Relaxed structures: P21/c As2Se3(010) on F-43m BAs(110)

2 cells of As2Se3(010) on 6 of BAs(110), with [100] along [1-1-1]; the film is strained by −3.1% and −4.1% in the plane and +2.3% along its normal. The learned potential PET-MAD placed the film on the substrate, for up to three pairs of terminations. DFT then relaxed up to 6 Å on each side of the interface, with the rest of the substrate held and the rest of the film rigid, and the same atoms of each slab alone.

The interface (124 As, 84 B and 60 Se atoms), relaxed in r2SCAN+rVV10:
268
Lattice="6.7606 4.7805 0 -6.7606 9.5609 0 0 0 64" pbc="T T F"
As -0.004 1.116 7.722
As -3.384 5.897 7.722
As -0.004 5.897 7.722
As 3.377 5.897 7.722
As -3.384 10.677 7.722
As -0.004 10.677 7.722
B 1.687 2.119 8.249
B -1.693 6.899 8.249
B 1.687 6.899 8.249
B 5.068 6.899 8.249
B -1.693 11.68 8.249
B 1.687 11.68 8.249
B -0.001 4.776 9.548
B 3.379 4.776 9.548
B -3.381 9.556 9.548
B -0.001 9.556 9.548
B 3.379 9.556 9.548
B -0.001 14.337 9.548
As -1.69 3.611 9.564
As 1.69 3.611 9.564
As 5.07 3.611 9.564
As -5.071 8.392 9.564
As -1.69 8.392 9.564
As 1.69 8.392 9.564
As 0.003 1.188 11.25
As -3.378 5.969 11.25
As 0.003 5.969 11.25
As 3.383 5.969 11.25
As -3.378 10.749 11.25
As 0.003 10.749 11.25
B 1.693 2.383 11.267
B -1.688 7.164 11.267
B 1.693 7.164 11.267
B 5.073 7.164 11.267
B -1.688 11.944 11.267
B 1.693 11.944 11.267
B 0 0 12.942
As -1.69 3.585 12.942
As 1.69 3.585 12.942
As 5.07 3.585 12.942
B -3.38 4.78 12.942
B 0 4.781 12.942
B 3.38 4.78 12.942
As -5.07 8.366 12.942
As -1.69 8.366 12.942
As 1.69 8.366 12.942
B -3.38 9.561 12.942
B 0 9.561 12.942
As 0 1.195 14.632
B -1.69 2.39 14.632
B 1.69 2.39 14.632
As -3.38 5.976 14.632
As 0 5.976 14.632
As 3.38 5.976 14.632
B -5.07 7.171 14.632
B -1.69 7.171 14.632
B 1.69 7.171 14.632
As -3.38 10.756 14.632
As 0 10.756 14.632
B -1.69 11.951 14.632
B 0 0 16.322
As -1.69 3.585 16.322
As 1.69 3.585 16.322
As 5.07 3.585 16.322
B -3.38 4.78 16.322
B 0 4.781 16.322
B 3.38 4.78 16.322
As -5.07 8.366 16.322
As -1.69 8.366 16.322
As 1.69 8.366 16.322
B -3.38 9.561 16.322
B 0 9.561 16.322
As 0 1.195 18.012
B -1.69 2.39 18.012
B 1.69 2.39 18.012
As -3.38 5.976 18.012
As 0 5.976 18.012
As 3.38 5.976 18.012
B -5.07 7.171 18.012
B -1.69 7.171 18.012
B 1.69 7.171 18.012
As -3.38 10.756 18.012
As 0 10.756 18.012
B -1.69 11.951 18.012
B 0 0 19.703
As -1.69 3.585 19.703
As 1.69 3.585 19.703
As 5.07 3.585 19.703
B -3.38 4.78 19.703
B 0 4.781 19.703
B 3.38 4.78 19.703
As -5.07 8.366 19.703
As -1.69 8.366 19.703
As 1.69 8.366 19.703
B -3.38 9.561 19.703
B 0 9.561 19.703
As 0 1.195 21.393
B -1.69 2.39 21.393
B 1.69 2.39 21.393
As -3.38 5.976 21.393
As 0 5.976 21.393
As 3.38 5.976 21.393
B -5.07 7.171 21.393
B -1.69 7.171 21.393
B 1.69 7.171 21.393
As -3.38 10.756 21.393
As 0 10.756 21.393
B -1.69 11.951 21.393
B 0 0 23.083
As -1.69 3.585 23.083
As 1.69 3.585 23.083
As 5.07 3.585 23.083
B -3.38 4.78 23.083
B 0 4.781 23.083
B 3.38 4.78 23.083
As -5.07 8.366 23.083
As -1.69 8.366 23.083
As 1.69 8.366 23.083
B -3.38 9.561 23.083
B 0 9.561 23.083
As 0 1.195 24.773
B -1.69 2.39 24.773
B 1.69 2.39 24.773
As -3.38 5.976 24.773
As 0 5.976 24.773
As 3.38 5.976 24.773
B -5.07 7.171 24.773
B -1.69 7.171 24.773
B 1.69 7.171 24.773
As -3.38 10.756 24.773
As 0 10.756 24.773
B -1.69 11.951 24.773
B 3.38 4.769 26.447
B -3.379 9.55 26.449
B 0.006 9.552 26.449
As -1.686 3.578 26.466
As 1.691 3.579 26.468
B -3.375 4.772 26.453
B 0.001 4.772 26.451
As -5.068 8.359 26.472
As -1.686 8.364 26.472
As 1.693 8.361 26.471
As -1.69 13.141 26.465
B 0.002 14.329 26.452
B -1.682 2.381 28.146
As 3.385 5.995 28.148
As 0.004 10.781 28.148
B -1.688 11.941 28.145
As 0.007 1.208 28.154
B 1.693 2.384 28.155
As -3.369 6.002 28.158
As 0 5.995 28.161
B -5.062 7.17 28.168
B -1.683 7.177 28.167
B 1.692 7.161 28.158
As -3.379 10.771 28.151
B -0.003 4.483 29.466
B 3.377 4.496 29.462
B -3.376 9.282 29.491
B 0.003 9.288 29.471
B 3.406 9.28 29.471
B 0.015 14.07 29.505
As -1.68 3.462 29.987
As 1.688 3.492 29.987
As -5.059 8.268 30.022
As -1.683 8.286 30.021
As 1.703 8.301 29.97
As -1.684 13.053 29.957
Se 0.247 0.875 32.614
Se 3.627 3.258 32.77
Se -2.538 4.938 32.836
Se 0.797 7.189 32.921
As -4.267 9.842 33.315
As -0.869 12.26 33.37
As 1.028 9.535 33.508
As -2.309 7.227 33.597
Se 3.931 6.487 33.813
Se 0.594 4.103 33.905
Se -4.511 7.704 34.495
Se -1.11 10.097 34.504
As -0.66 1.229 34.824
As 2.731 3.587 34.975
As -2.558 3.83 34.964
As 0.794 6.207 35.107
Se -4.3 10.819 35.499
Se -0.869 13.282 35.534
Se 1.974 9.217 35.696
Se -1.449 6.795 35.81
Se 0.381 3.518 37.662
Se 3.761 5.908 37.662
Se -3.364 8.793 37.992
Se 0.016 11.184 37.992
As -1.82 4.012 38.579
As 1.561 6.402 38.579
As -3.684 6.572 38.843
As -0.304 8.962 38.843
Se -6.605 9.653 38.779
Se -3.224 12.043 38.779
As 1.385 2.994 39.794
As 4.766 5.384 39.794
Se -1.535 6.066 39.862
Se 1.846 8.456 39.862
As -3.501 9.983 40.059
As -0.121 12.373 40.059
Se -1.675 2.823 40.648
Se 1.706 5.214 40.648
Se -4.681 7.099 40.978
Se -1.3 9.49 40.978
Se 0.182 0.525 42.778
Se 3.562 2.915 42.778
Se -2.827 4.822 43.117
Se 0.553 7.212 43.117
As -4.379 9.591 43.687
As -0.998 11.981 43.687
Se 0.407 3.956 43.895
Se 3.788 6.346 43.895
As -2.506 7.046 43.963
As 0.874 9.436 43.963
As 2.563 3.459 44.908
As 5.944 5.849 44.908
Se -4.662 7.539 44.975
Se -1.281 9.93 44.975
As 0.688 6.009 45.179
As 4.069 8.399 45.179
Se -4.517 10.794 45.749
Se -1.137 13.184 45.749
Se -1.509 6.506 46.095
Se 1.871 8.896 46.095
Se 0.381 3.518 47.874
Se 3.761 5.908 47.874
Se -3.364 8.793 48.204
Se 0.016 11.184 48.204
As -1.82 4.012 48.791
As 1.561 6.402 48.791
Se -6.605 9.653 48.992
Se -3.224 12.043 48.992
As -3.684 6.572 49.055
As -0.304 8.962 49.055
As 1.385 2.994 50.006
As 4.766 5.384 50.006
Se -1.535 6.066 50.075
Se 1.846 8.456 50.075
As -3.501 9.983 50.272
As -0.121 12.373 50.272
Se -1.675 2.823 50.861
Se 1.706 5.214 50.861
Se -4.681 7.099 51.191
Se -1.3 9.49 51.191
Se 0.397 0.644 53.062
Se 3.777 3.034 53.062
Se -2.588 4.889 53.297
Se 0.793 7.28 53.297
As -4.162 9.694 53.972
As -0.781 12.084 53.972
As -2.284 7.134 54.147
As 1.097 9.524 54.147
Se 0.626 4.023 54.155
Se 4.006 6.413 54.155
As -0.607 1.154 55.182
As 2.774 3.544 55.182
Se -4.439 7.608 55.179
Se -1.059 9.999 55.179
As -2.476 3.735 55.377
As 0.904 6.126 55.377
Se -4.284 10.861 56.05
Se -0.904 13.251 56.05
Se -1.303 6.612 56.259
Se 2.078 9.002 56.259

The strained slab of P21/c As2Se3(010) alone (40 As and 60 Se atoms), relaxed in r2SCAN+rVV10:
100
Lattice="6.7606 4.7805 0 -6.7606 9.5609 0 0 0 38.4" pbc="T T F"
Se 0.323 0.672 7.387
Se 3.702 3.063 7.386
Se -2.627 4.886 7.592
Se 0.753 7.276 7.591
As -4.238 9.717 8.245
As -0.86 12.107 8.246
Se 0.591 4.035 8.436
Se 3.971 6.425 8.437
As -2.363 7.135 8.454
As 1.017 9.524 8.454
As -0.66 1.168 9.511
As 2.721 3.558 9.51
Se -4.493 7.623 9.501
Se -1.112 10.013 9.502
As -2.529 3.719 9.664
As 0.852 6.11 9.664
Se -4.334 10.868 10.326
Se -0.954 13.258 10.327
Se -1.351 6.64 10.566
Se 2.029 9.03 10.567
Se 0.326 3.515 12.436
Se 3.706 5.906 12.436
Se -3.42 8.791 12.766
Se -0.039 11.181 12.766
As -1.875 4.01 13.353
As 1.506 6.4 13.353
Se 0.101 0.09 13.553
Se 3.481 2.48 13.553
As -3.74 6.569 13.617
As -0.359 8.96 13.617
As 1.33 2.992 14.568
As 4.71 5.382 14.568
Se -1.59 6.063 14.636
Se 1.79 8.454 14.636
As -3.556 9.981 14.833
As -0.176 12.371 14.833
Se -1.73 2.821 15.422
Se 1.651 5.211 15.422
Se -4.736 7.097 15.752
Se -1.355 9.487 15.752
Se 0.127 0.523 17.552
Se 3.507 2.913 17.552
Se -2.883 4.819 17.891
Se 0.498 7.21 17.891
As -4.434 9.589 18.461
As -1.054 11.979 18.461
Se 0.352 3.953 18.668
Se 3.732 6.344 18.668
As -2.561 7.044 18.737
As 0.819 9.434 18.737
As 2.508 3.456 19.682
As 5.889 5.847 19.682
Se -4.717 7.537 19.749
Se -1.337 9.927 19.749
As 0.633 6.007 19.953
As 4.013 8.397 19.953
Se -4.572 10.792 20.523
Se -1.192 13.182 20.523
Se -1.564 6.504 20.869
Se 1.816 8.894 20.869
Se 0.326 3.515 22.648
Se 3.706 5.906 22.648
Se -3.42 8.791 22.978
Se -0.039 11.181 22.978
As -1.875 4.01 23.565
As 1.506 6.4 23.565
Se 0.101 0.09 23.765
Se 3.481 2.48 23.765
As -3.74 6.569 23.829
As -0.359 8.96 23.829
As 1.33 2.992 24.78
As 4.71 5.382 24.78
Se -1.59 6.063 24.848
Se 1.79 8.454 24.848
As -3.556 9.981 25.046
As -0.176 12.371 25.046
Se -1.73 2.821 25.634
Se 1.651 5.211 25.634
Se -4.736 7.097 25.965
Se -1.355 9.487 25.965
Se 0.341 0.641 27.836
Se 3.722 3.032 27.836
Se -2.643 4.887 28.071
Se 0.737 7.277 28.071
As -4.217 9.692 28.746
As -0.837 12.082 28.746
Se 0.571 4.021 28.929
Se 3.951 6.411 28.929
As -2.339 7.132 28.921
As 1.041 9.522 28.921
As -0.662 1.152 29.956
As 2.718 3.542 29.956
Se -4.495 7.606 29.953
Se -1.114 9.997 29.953
As -2.531 3.733 30.151
As 0.849 6.123 30.151
Se -4.339 10.859 30.823
Se -0.959 13.249 30.823
Se -1.358 6.61 31.033
Se 2.022 9 31.033
